Relaxed structures from a DFT study of F at the coincidence interface of Mo(110) with Ta-terminated WC-type TaN(0001)

They can include metastable forms and reference structures, such as a clean host or a free molecule. Learned potentials proposed many of the starting structures, and made any amorphous part.

A periodic cell (FMo90N42Ta56), relaxed in r2SCAN with the first 43 atoms held:
189
Lattice="0 7.7175 0 -13.6428 0 0 -0.8689 -1.413 24.5561" pbc="T T T"
Mo -1.758 2.197 0.004
N -2.921 0.584 20.647
N -0.978 2.755 20.648
N -3.889 3.339 20.65
N -1.952 5.534 20.647
N -7.773 -1.166 20.66
N -10.701 -0.664 20.681
N -13.643 -0.034 20.654
N -5.828 1.098 20.654
N -8.746 1.564 20.668
N -11.68 2.104 20.679
N -6.8 3.826 20.656
N -9.723 4.302 20.677
N -12.662 4.89 20.669
N -4.857 6.083 20.653
Ta -3.247 -0.994 22.13
Ta -6.16 -0.54 22.134
Ta -9.056 -0.163 22.14
Ta -11.999 0.39 22.127
Ta -1.297 1.133 22.113
Ta -4.219 1.757 22.135
Ta -7.124 2.152 22.134
Ta -10.029 2.562 22.143
Ta -12.984 3.204 22.12
Ta -2.275 3.939 22.121
Ta -5.192 4.478 22.135
Ta -8.088 4.849 22.136
Ta -11.01 5.319 22.138
Ta -13.963 6.031 22.116
Mo -5.319 0.777 24.472
Mo -13.533 0.854 24.507
Mo -8.064 0.914 24.455
Mo -10.793 0.975 24.521
Mo -3.522 3.332 24.538
Mo -14.448 3.413 24.513
Mo -6.231 3.389 24.458
Mo -11.696 3.512 24.545
Mo -8.98 3.528 24.464
Mo -4.416 5.9 24.501
Mo -12.614 6.034 24.532
Mo -7.147 6.01 24.453
Mo -1.721 5.962 24.546
Mo -9.89 6.125 24.488
Mo -8.104 1.012 2.144
Mo -5.388 0.983 2.134
Mo -6.293 3.566 2.129
Mo -4.483 6.12 2.148
Mo -7.198 6.15 2.134
Mo -13.564 0.986 2.212
Mo -10.836 1.015 2.18
Mo -2.661 0.966 2.176
Mo -3.574 3.543 2.164
Mo -0.829 3.546 2.199
Mo -11.749 3.581 2.198
Mo -9.009 3.588 2.156
Mo -12.657 6.143 2.213
Mo -1.742 6.113 2.186
Mo -9.92 6.162 2.167
Mo -12.652 2.282 4.402
Mo -9.92 2.289 4.398
Mo -7.207 2.286 4.379
Mo -4.489 2.274 4.379
Mo -1.755 2.277 4.397
Mo -2.668 4.843 4.389
Mo -13.57 4.853 4.403
Mo -10.827 4.857 4.401
Mo -8.111 4.861 4.385
Mo -5.397 4.852 4.377
Mo -11.737 7.428 4.402
Mo -9.015 7.436 4.392
Mo -6.304 7.427 4.376
Mo -3.578 7.415 4.382
Mo -0.843 7.424 4.402
Mo -13.563 0.997 6.617
Mo -10.835 1.009 6.635
Mo -8.114 1 6.642
Mo -5.4 0.989 6.625
Mo -2.675 0.992 6.608
Mo -11.739 3.577 6.629
Mo -9.018 3.576 6.642
Mo -6.306 3.564 6.632
Mo -3.586 3.562 6.609
Mo -0.84 3.567 6.614
Mo -12.647 6.143 6.617
Mo -9.924 6.149 6.64
Mo -7.209 6.141 6.638
Mo -4.491 6.128 6.618
Mo -1.754 6.14 6.609
Mo -11.736 -0.257 8.846
Mo -3.585 -0.324 8.814
Mo -0.843 -0.296 8.791
Mo -12.663 2.311 8.842
Mo -4.496 2.258 8.835
Mo -1.75 2.276 8.799
Mo -2.66 4.834 8.834
Mo -13.566 4.871 8.808
Mo -9.019 -0.268 8.884
Mo -6.306 -0.308 8.87
Mo -9.924 2.31 8.882
Mo -7.21 2.275 8.884
Mo -5.404 4.825 8.86
Mo -10.827 4.883 8.864
Mo -8.115 4.863 8.893
Mo -2.701 0.967 10.941
Mo -13.567 1.047 11.018
Mo -3.584 3.447 11.046
Mo -1.742 6.05 10.996
Mo -12.63 6.247 11.013
Mo -5.381 0.881 11.085
Mo -8.106 1.014 11.128
Mo -10.843 1.136 11.089
Mo -6.285 3.487 11.107
Mo -9.02 3.635 11.129
Mo -0.843 3.552 11.082
Mo -11.75 3.704 11.061
Mo -4.482 6.013 11.055
Mo -7.203 6.105 11.12
Mo -9.929 6.253 11.116
F -1.579 -0.609 12.988
Ta -1.334 1.368 13.446
Ta -6.222 -0.492 13.458
Ta -9.065 -0.125 13.457
Ta -12.002 0.342 13.452
Ta -4.232 1.768 13.453
Ta -7.137 2.196 13.464
Ta -10.013 2.571 13.453
Ta -12.915 3.136 13.483
Ta -2.314 3.986 13.471
Ta -5.24 4.466 13.46
Ta -8.101 4.884 13.466
Ta -10.945 5.307 13.455
Ta -13.745 5.812 13.475
Ta -3.498 6.702 13.469
N -10.684 -0.666 14.915
N -13.602 -0.06 14.918
N -2.942 0.606 14.94
N -5.846 1.116 14.944
N -8.745 1.577 14.943
N -11.65 2.085 14.928
N -3.906 3.351 14.943
N -9.702 4.303 14.944
N -4.888 6.09 14.945
N -7.783 6.567 14.948
N -0.963 2.76 14.959
N -6.811 3.838 14.954
N -12.609 4.85 14.951
N -1.945 5.497 14.97
Ta -12.001 0.472 16.348
Ta -1.286 1.074 16.338
Ta -13.952 6.022 16.346
Ta -3.238 6.62 16.346
Ta -6.171 -0.564 16.363
Ta -9.082 -0.067 16.359
Ta -4.219 1.659 16.353
Ta -7.137 2.172 16.361
Ta -10.051 2.675 16.36
Ta -12.968 3.24 16.363
Ta -2.267 3.857 16.36
Ta -5.195 4.407 16.36
Ta -8.106 4.911 16.364
Ta -11.017 5.429 16.36
N -10.704 -0.626 17.801
N -13.632 -0.043 17.787
N -2.912 0.548 17.788
N -5.835 1.084 17.801
N -8.755 1.59 17.807
N -11.678 2.134 17.802
N -0.961 2.73 17.792
N -3.89 3.307 17.797
N -6.807 3.825 17.805
N -9.728 4.337 17.807
N -12.652 4.904 17.799
N -1.938 5.506 17.791
N -4.862 6.059 17.797
N -7.782 6.567 17.806
Ta -3.241 -1.1 19.233
Ta -6.16 -0.572 19.242
Ta -9.084 -0.071 19.248
Ta -12.008 0.481 19.241
Ta -1.291 1.085 19.229
Ta -4.214 1.655 19.237
Ta -7.134 2.166 19.244
Ta -10.058 2.676 19.25
Ta -12.982 3.253 19.241
Ta -2.266 3.854 19.235
Ta -5.187 4.403 19.241
Ta -8.109 4.904 19.247
Ta -11.033 5.433 19.248
Ta -13.957 6.028 19.234

A periodic cell (FMo90N42Ta56), relaxed in r2SCAN with the first 43 atoms held:
189
Lattice="0 7.7175 0 -13.6428 0 0 -0.8689 -1.413 24.5561" pbc="T T T"
Mo -1.758 2.197 0.004
N -2.921 0.584 20.647
N -0.978 2.755 20.648
N -3.889 3.339 20.65
N -1.952 5.534 20.647
N -7.773 -1.166 20.66
N -10.701 -0.664 20.681
N -13.643 -0.034 20.654
N -5.828 1.098 20.654
N -8.746 1.564 20.668
N -11.68 2.104 20.679
N -6.8 3.826 20.656
N -9.723 4.302 20.677
N -12.662 4.89 20.669
N -4.857 6.083 20.653
Ta -3.247 -0.994 22.13
Ta -6.16 -0.54 22.134
Ta -9.056 -0.163 22.14
Ta -11.999 0.39 22.127
Ta -1.297 1.133 22.113
Ta -4.219 1.757 22.135
Ta -7.124 2.152 22.134
Ta -10.029 2.562 22.143
Ta -12.984 3.204 22.12
Ta -2.275 3.939 22.121
Ta -5.192 4.478 22.135
Ta -8.088 4.849 22.136
Ta -11.01 5.319 22.138
Ta -13.963 6.031 22.116
Mo -5.319 0.777 24.472
Mo -13.533 0.854 24.507
Mo -8.064 0.914 24.455
Mo -10.793 0.975 24.521
Mo -3.522 3.332 24.538
Mo -14.448 3.413 24.513
Mo -6.231 3.389 24.458
Mo -11.696 3.512 24.545
Mo -8.98 3.528 24.464
Mo -4.416 5.9 24.501
Mo -12.614 6.034 24.532
Mo -7.147 6.01 24.453
Mo -1.721 5.962 24.546
Mo -9.89 6.125 24.488
Mo -8.106 1.02 2.143
Mo -5.39 0.991 2.135
Mo -6.295 3.575 2.13
Mo -4.483 6.128 2.149
Mo -7.2 6.158 2.134
Mo -13.565 0.993 2.213
Mo -10.838 1.024 2.179
Mo -2.662 0.974 2.176
Mo -3.576 3.548 2.165
Mo -11.752 3.59 2.197
Mo -9.011 3.596 2.156
Mo -0.831 3.555 2.199
Mo -1.745 6.12 2.185
Mo -12.659 6.151 2.212
Mo -9.923 6.17 2.167
Mo -12.656 2.297 4.401
Mo -9.926 2.305 4.396
Mo -7.212 2.301 4.379
Mo -4.491 2.288 4.377
Mo -1.759 2.291 4.4
Mo -13.574 4.868 4.403
Mo -10.831 4.874 4.401
Mo -8.116 4.877 4.384
Mo -5.4 4.865 4.374
Mo -2.671 4.858 4.391
Mo -11.742 7.443 4.402
Mo -6.307 7.442 4.376
Mo -3.581 7.43 4.382
Mo -0.846 7.44 4.403
Mo -9.021 7.452 4.389
Mo -13.569 1.017 6.617
Mo -10.842 1.028 6.635
Mo -8.125 1.02 6.637
Mo -5.406 1.012 6.617
Mo -2.675 1.017 6.613
Mo -11.75 3.598 6.63
Mo -9.029 3.596 6.641
Mo -6.311 3.586 6.626
Mo -3.585 3.59 6.61
Mo -0.841 3.589 6.614
Mo -12.655 6.165 6.62
Mo -9.936 6.171 6.639
Mo -7.216 6.159 6.633
Mo -4.496 6.157 6.615
Mo -1.759 6.162 6.614
Mo -3.583 -0.279 8.823
Mo -0.84 -0.269 8.801
Mo -12.669 2.331 8.841
Mo -4.495 2.297 8.83
Mo -1.754 2.304 8.806
Mo -13.584 4.895 8.823
Mo -2.655 4.866 8.816
Mo -6.318 -0.27 8.857
Mo -11.753 -0.237 8.854
Mo -9.033 -0.246 8.884
Mo -9.937 2.333 8.876
Mo -7.219 2.31 8.87
Mo -10.842 4.907 8.866
Mo -8.127 4.888 8.883
Mo -5.405 4.866 8.856
Mo -5.46 0.999 11.026
Mo -2.628 1.006 10.976
Mo -13.572 1.056 11.047
Mo -3.579 3.526 11.04
Mo -4.5 6.034 10.99
Mo -12.661 6.255 11.039
Mo -8.131 1.034 11.125
Mo -10.859 1.149 11.091
Mo -6.296 3.523 11.113
Mo -0.844 3.61 11.071
Mo -11.758 3.715 11.062
Mo -9.034 3.652 11.117
Mo -7.211 6.132 11.121
Mo -1.778 6.164 11.069
Mo -9.953 6.262 11.108
F -4.548 0.09 12.853
Ta -4.181 2.007 13.417
Ta -5.214 4.572 13.447
Ta -6.368 -0.571 13.486
Ta -9.103 -0.12 13.458
Ta -11.974 0.348 13.457
Ta -1.292 1.047 13.468
Ta -7.135 2.193 13.457
Ta -10.025 2.584 13.456
Ta -12.935 3.119 13.462
Ta -2.192 3.871 13.485
Ta -8.13 4.856 13.462
Ta -11 5.307 13.456
Ta -13.877 5.941 13.477
Ta -3.05 6.532 13.508
N -10.699 -0.671 14.933
N -13.614 -0.082 14.925
N -2.889 0.549 14.933
N -5.853 1.124 14.937
N -8.752 1.577 14.938
N -11.665 2.08 14.921
N -0.945 2.707 14.942
N -6.808 3.845 14.937
N -9.721 4.303 14.938
N -12.631 4.843 14.927
N -7.794 6.559 14.949
N -3.88 3.354 14.955
N -1.909 5.498 14.972
N -4.864 6.075 14.963
Ta -4.208 1.643 16.334
Ta -6.159 -0.566 16.355
Ta -9.087 -0.07 16.361
Ta -12.001 0.466 16.354
Ta -1.28 1.062 16.352
Ta -7.133 2.171 16.352
Ta -10.054 2.671 16.357
Ta -12.972 3.231 16.357
Ta -2.25 3.835 16.366
Ta -5.187 4.406 16.357
Ta -8.11 4.906 16.362
Ta -11.025 5.424 16.358
Ta -13.938 6.006 16.362
Ta -3.234 6.605 16.36
N -10.704 -0.63 17.803
N -13.627 -0.05 17.796
N -2.911 0.541 17.788
N -5.828 1.082 17.791
N -8.754 1.588 17.802
N -11.677 2.129 17.801
N -0.958 2.72 17.797
N -3.884 3.298 17.791
N -6.805 3.824 17.799
N -9.729 4.334 17.805
N -12.65 4.895 17.801
N -1.932 5.493 17.8
N -4.858 6.056 17.796
N -7.78 6.565 17.803
Ta -3.239 -1.104 19.237
Ta -6.16 -0.573 19.239
Ta -9.082 -0.073 19.247
Ta -12.006 0.478 19.244
Ta -1.29 1.08 19.234
Ta -4.213 1.652 19.232
Ta -7.132 2.165 19.24
Ta -10.056 2.674 19.249
Ta -12.98 3.249 19.242
Ta -2.265 3.849 19.237
Ta -5.186 4.401 19.239
Ta -8.107 4.903 19.245
Ta -11.031 5.43 19.249
Ta -13.956 6.024 19.24

A periodic cell (FMo90N42Ta56), relaxed in r2SCAN with the first 43 atoms held:
189
Lattice="0 7.7175 0 -13.6428 0 0 -0.8689 -1.413 24.5561" pbc="T T T"
Mo -1.758 2.197 0.004
N -2.921 0.584 20.647
N -0.978 2.755 20.648
N -3.889 3.339 20.65
N -1.952 5.534 20.647
N -7.773 -1.166 20.66
N -10.701 -0.664 20.681
N -13.643 -0.034 20.654
N -5.828 1.098 20.654
N -8.746 1.564 20.668
N -11.68 2.104 20.679
N -6.8 3.826 20.656
N -9.723 4.302 20.677
N -12.662 4.89 20.669
N -4.857 6.083 20.653
Ta -3.247 -0.994 22.13
Ta -6.16 -0.54 22.134
Ta -9.056 -0.163 22.14
Ta -11.999 0.39 22.127
Ta -1.297 1.133 22.113
Ta -4.219 1.757 22.135
Ta -7.124 2.152 22.134
Ta -10.029 2.562 22.143
Ta -12.984 3.204 22.12
Ta -2.275 3.939 22.121
Ta -5.192 4.478 22.135
Ta -8.088 4.849 22.136
Ta -11.01 5.319 22.138
Ta -13.963 6.031 22.116
Mo -5.319 0.777 24.472
Mo -13.533 0.854 24.507
Mo -8.064 0.914 24.455
Mo -10.793 0.975 24.521
Mo -3.522 3.332 24.538
Mo -14.448 3.413 24.513
Mo -6.231 3.389 24.458
Mo -11.696 3.512 24.545
Mo -8.98 3.528 24.464
Mo -4.416 5.9 24.501
Mo -12.614 6.034 24.532
Mo -7.147 6.01 24.453
Mo -1.721 5.962 24.546
Mo -9.89 6.125 24.488
Mo -8.101 1.013 2.144
Mo -5.387 0.985 2.136
Mo -6.292 3.568 2.131
Mo -4.482 6.121 2.15
Mo -7.197 6.151 2.134
Mo -13.563 0.987 2.213
Mo -10.835 1.017 2.179
Mo -2.66 0.967 2.177
Mo -3.572 3.543 2.166
Mo -0.828 3.548 2.2
Mo -11.748 3.582 2.198
Mo -9.008 3.589 2.156
Mo -12.657 6.143 2.213
Mo -1.742 6.114 2.185
Mo -9.919 6.163 2.167
Mo -12.651 2.282 4.402
Mo -9.918 2.291 4.397
Mo -7.205 2.289 4.381
Mo -4.487 2.275 4.379
Mo -1.755 2.278 4.399
Mo -2.665 4.845 4.391
Mo -13.568 4.856 4.403
Mo -10.825 4.86 4.401
Mo -8.109 4.865 4.385
Mo -5.394 4.852 4.378
Mo -11.735 7.43 4.401
Mo -9.013 7.438 4.391
Mo -6.301 7.429 4.38
Mo -3.575 7.417 4.384
Mo -0.841 7.426 4.404
Mo -13.559 0.998 6.616
Mo -10.832 1.009 6.635
Mo -8.112 1.001 6.643
Mo -5.396 0.99 6.624
Mo -2.667 0.999 6.612
Mo -11.736 3.577 6.625
Mo -9.018 3.575 6.641
Mo -6.301 3.563 6.635
Mo -3.578 3.567 6.614
Mo -0.833 3.571 6.616
Mo -12.647 6.146 6.62
Mo -7.208 6.142 6.639
Mo -4.489 6.136 6.614
Mo -1.752 6.143 6.616
Mo -9.924 6.153 6.64
Mo -3.571 -0.304 8.83
Mo -0.835 -0.282 8.804
Mo -12.656 2.307 8.838
Mo -1.735 2.276 8.805
Mo -2.658 4.843 8.817
Mo -13.56 4.863 8.811
Mo -11.739 -0.262 8.851
Mo -9.018 -0.27 8.885
Mo -6.298 -0.3 8.868
Mo -9.923 2.31 8.878
Mo -7.209 2.277 8.885
Mo -4.483 2.261 8.855
Mo -5.396 4.837 8.852
Mo -10.828 4.884 8.863
Mo -8.116 4.865 8.888
Mo -2.658 0.935 11.041
Mo -13.554 1.043 11.046
Mo -3.58 3.418 10.988
Mo -4.529 6.088 11.016
Mo -1.689 6.147 10.997
Mo -12.644 6.223 11.032
Mo -5.373 0.884 11.106
Mo -8.106 1.012 11.12
Mo -10.843 1.124 11.091
Mo -6.29 3.492 11.114
Mo -9.029 3.63 11.119
Mo -0.844 3.579 11.066
Mo -11.745 3.692 11.06
Mo -7.203 6.107 11.123
Mo -9.935 6.25 11.113
F -3.578 5.065 12.826
Ta -3.239 -0.728 13.417
Ta -4.26 1.844 13.45
Ta -6.174 -0.51 13.457
Ta -9.061 -0.129 13.461
Ta -11.957 0.341 13.451
Ta -1.225 1.086 13.479
Ta -7.17 2.156 13.464
Ta -10.033 2.578 13.459
Ta -12.911 3.142 13.469
Ta -2.097 3.763 13.508
Ta -5.407 4.439 13.485
Ta -8.14 4.894 13.461
Ta -11.002 5.311 13.452
Ta -13.964 5.959 13.464
N -10.694 -0.668 14.925
N -13.615 -0.07 14.928
N -5.843 1.118 14.939
N -8.753 1.573 14.945
N -11.658 2.082 14.925
N -9.729 4.308 14.939
N -12.64 4.861 14.913
N -1.924 5.505 14.928
N -4.883 6.109 14.935
N -7.786 6.567 14.942
N -2.917 0.604 14.958
N -0.941 2.727 14.966
N -3.899 3.335 14.966
N -6.827 3.835 14.951
Ta -13.952 6.015 16.348
Ta -3.238 6.61 16.333
Ta -6.164 -0.565 16.352
Ta -9.084 -0.07 16.359
Ta -12.003 0.471 16.354
Ta -1.28 1.073 16.361
Ta -4.218 1.663 16.358
Ta -7.141 2.17 16.363
Ta -10.055 2.676 16.36
Ta -12.969 3.241 16.359
Ta -2.263 3.849 16.358
Ta -5.19 4.413 16.356
Ta -8.118 4.911 16.363
Ta -11.032 5.43 16.354
N -10.706 -0.627 17.802
N -13.63 -0.046 17.795
N -2.912 0.545 17.789
N -5.835 1.085 17.799
N -8.758 1.59 17.805
N -11.679 2.133 17.802
N -0.96 2.729 17.798
N -3.888 3.31 17.796
N -6.81 3.827 17.802
N -9.733 4.338 17.805
N -12.655 4.902 17.796
N -1.94 5.5 17.787
N -4.858 6.058 17.79
N -7.783 6.566 17.802
Ta -3.24 -1.101 19.23
Ta -6.16 -0.572 19.239
Ta -9.084 -0.072 19.247
Ta -12.007 0.48 19.244
Ta -1.291 1.083 19.235
Ta -4.214 1.655 19.238
Ta -7.134 2.166 19.244
Ta -10.059 2.676 19.25
Ta -12.982 3.253 19.242
Ta -2.266 3.854 19.235
Ta -5.188 4.404 19.238
Ta -8.109 4.905 19.245
Ta -11.034 5.433 19.247
Ta -13.959 6.027 19.236

A periodic cell (FMo90N42Ta56), relaxed in r2SCAN with the first 43 atoms held:
189
Lattice="0 7.7175 0 -13.6428 0 0 -0.8689 -1.413 24.5561" pbc="T T T"
Mo -1.758 2.197 0.004
N -2.921 0.584 20.647
N -0.978 2.755 20.648
N -3.889 3.339 20.65
N -1.952 5.534 20.647
N -7.773 -1.166 20.66
N -10.701 -0.664 20.681
N -13.643 -0.034 20.654
N -5.828 1.098 20.654
N -8.746 1.564 20.668
N -11.68 2.104 20.679
N -6.8 3.826 20.656
N -9.723 4.302 20.677
N -12.662 4.89 20.669
N -4.857 6.083 20.653
Ta -3.247 -0.994 22.13
Ta -6.16 -0.54 22.134
Ta -9.056 -0.163 22.14
Ta -11.999 0.39 22.127
Ta -1.297 1.133 22.113
Ta -4.219 1.757 22.135
Ta -7.124 2.152 22.134
Ta -10.029 2.562 22.143
Ta -12.984 3.204 22.12
Ta -2.275 3.939 22.121
Ta -5.192 4.478 22.135
Ta -8.088 4.849 22.136
Ta -11.01 5.319 22.138
Ta -13.963 6.031 22.116
Mo -5.319 0.777 24.472
Mo -13.533 0.854 24.507
Mo -8.064 0.914 24.455
Mo -10.793 0.975 24.521
Mo -3.522 3.332 24.538
Mo -14.448 3.413 24.513
Mo -6.231 3.389 24.458
Mo -11.696 3.512 24.545
Mo -8.98 3.528 24.464
Mo -4.416 5.9 24.501
Mo -12.614 6.034 24.532
Mo -7.147 6.01 24.453
Mo -1.721 5.962 24.546
Mo -9.89 6.125 24.488
Mo -8.109 1.027 2.143
Mo -5.392 0.997 2.134
Mo -6.299 3.581 2.128
Mo -4.487 6.134 2.148
Mo -7.204 6.165 2.132
Mo -13.568 1.002 2.212
Mo -10.842 1.032 2.179
Mo -2.665 0.98 2.175
Mo -11.754 3.597 2.196
Mo -9.016 3.603 2.155
Mo -3.578 3.555 2.163
Mo -0.834 3.562 2.199
Mo -1.747 6.127 2.185
Mo -12.664 6.159 2.212
Mo -9.927 6.178 2.166
Mo -9.028 -0.253 4.388
Mo -12.664 2.31 4.402
Mo -9.934 2.319 4.394
Mo -7.22 2.314 4.375
Mo -4.497 2.301 4.374
Mo -1.764 2.305 4.398
Mo -13.579 4.882 4.402
Mo -10.84 4.887 4.401
Mo -8.124 4.891 4.381
Mo -5.406 4.879 4.372
Mo -2.675 4.872 4.391
Mo -3.587 7.443 4.382
Mo -11.749 7.457 4.402
Mo -6.313 7.455 4.372
Mo -0.853 7.453 4.403
Mo -13.577 1.037 6.618
Mo -10.855 1.048 6.635
Mo -8.133 1.038 6.631
Mo -5.413 1.033 6.617
Mo -2.684 1.039 6.611
Mo -11.761 3.619 6.63
Mo -9.042 3.617 6.636
Mo -6.322 3.609 6.617
Mo -3.595 3.61 6.609
Mo -0.851 3.609 6.616
Mo -12.67 6.188 6.625
Mo -9.948 6.193 6.639
Mo -7.227 6.183 6.626
Mo -4.502 6.181 6.609
Mo -1.767 6.181 6.612
Mo -3.579 -0.254 8.822
Mo -0.866 -0.232 8.812
Mo -4.509 2.321 8.824
Mo -1.762 2.324 8.8
Mo -12.682 2.36 8.846
Mo -13.597 4.924 8.829
Mo -5.42 4.902 8.831
Mo -2.676 4.897 8.814
Mo -11.766 -0.212 8.857
Mo -9.045 -0.221 8.878
Mo -6.327 -0.246 8.857
Mo -7.24 2.339 8.86
Mo -9.951 2.358 8.877
Mo -10.857 4.934 8.865
Mo -8.142 4.92 8.87
Mo -5.416 0.939 10.997
Mo -13.588 1.1 11.046
Mo -6.389 3.63 11.029
Mo -3.564 3.601 10.968
Mo -4.498 6.129 11.047
Mo -12.674 6.294 11.04
Mo -2.711 1.046 11.053
Mo -8.133 1.054 11.122
Mo -10.876 1.168 11.09
Mo -0.859 3.627 11.07
Mo -11.778 3.75 11.065
Mo -9.06 3.676 11.123
Mo -7.22 6.163 11.116
Mo -1.776 6.201 11.075
Mo -9.961 6.288 11.11
F -5.518 2.816 12.886
Ta -6.171 -0.431 13.446
Ta -5.13 4.726 13.423
Ta -9.091 -0.16 13.459
Ta -11.971 0.333 13.457
Ta -1.201 1.02 13.484
Ta -4.002 1.566 13.504
Ta -7.332 2.13 13.485
Ta -10.067 2.589 13.455
Ta -12.95 3.118 13.467
Ta -2.26 3.831 13.471
Ta -8.095 4.894 13.457
Ta -10.993 5.306 13.453
Ta -13.911 5.907 13.469
Ta -3.159 6.636 13.484
N -10.691 -0.679 14.93
N -13.604 -0.107 14.934
N -8.762 1.567 14.946
N -11.669 2.073 14.929
N -0.944 2.692 14.938
N -3.852 3.302 14.937
N -6.822 3.852 14.94
N -9.72 4.306 14.931
N -12.637 4.836 14.922
N -1.915 5.474 14.949
N -7.773 6.569 14.934
N -2.875 0.538 14.975
N -5.829 1.09 14.958
N -4.842 6.096 14.951
Ta -5.178 4.387 16.336
Ta -6.155 -0.573 16.356
Ta -9.079 -0.076 16.361
Ta -11.994 0.457 16.358
Ta -1.266 1.05 16.366
Ta -4.204 1.637 16.36
Ta -7.128 2.17 16.355
Ta -10.056 2.67 16.359
Ta -12.97 3.223 16.357
Ta -2.25 3.822 16.356
Ta -8.102 4.906 16.352
Ta -11.023 5.416 16.355
Ta -13.942 5.992 16.359
Ta -3.22 6.59 16.367
N -10.7 -0.635 17.803
N -13.621 -0.06 17.8
N -2.904 0.533 17.801
N -5.828 1.08 17.797
N -8.752 1.587 17.804
N -11.674 2.125 17.802
N -0.955 2.714 17.798
N -3.883 3.293 17.79
N -6.799 3.821 17.792
N -9.726 4.331 17.802
N -12.648 4.889 17.8
N -1.929 5.482 17.799
N -4.854 6.044 17.792
N -7.776 6.562 17.8
Ta -6.158 -0.577 19.239
Ta -9.08 -0.075 19.247
Ta -12.003 0.475 19.246
Ta -1.287 1.076 19.239
Ta -4.211 1.649 19.239
Ta -7.131 2.163 19.24
Ta -10.055 2.673 19.249
Ta -12.978 3.246 19.243
Ta -2.263 3.846 19.236
Ta -5.184 4.398 19.234
Ta -8.105 4.901 19.242
Ta -11.029 5.428 19.248
Ta -13.954 6.02 19.24
Ta -3.238 6.609 19.239
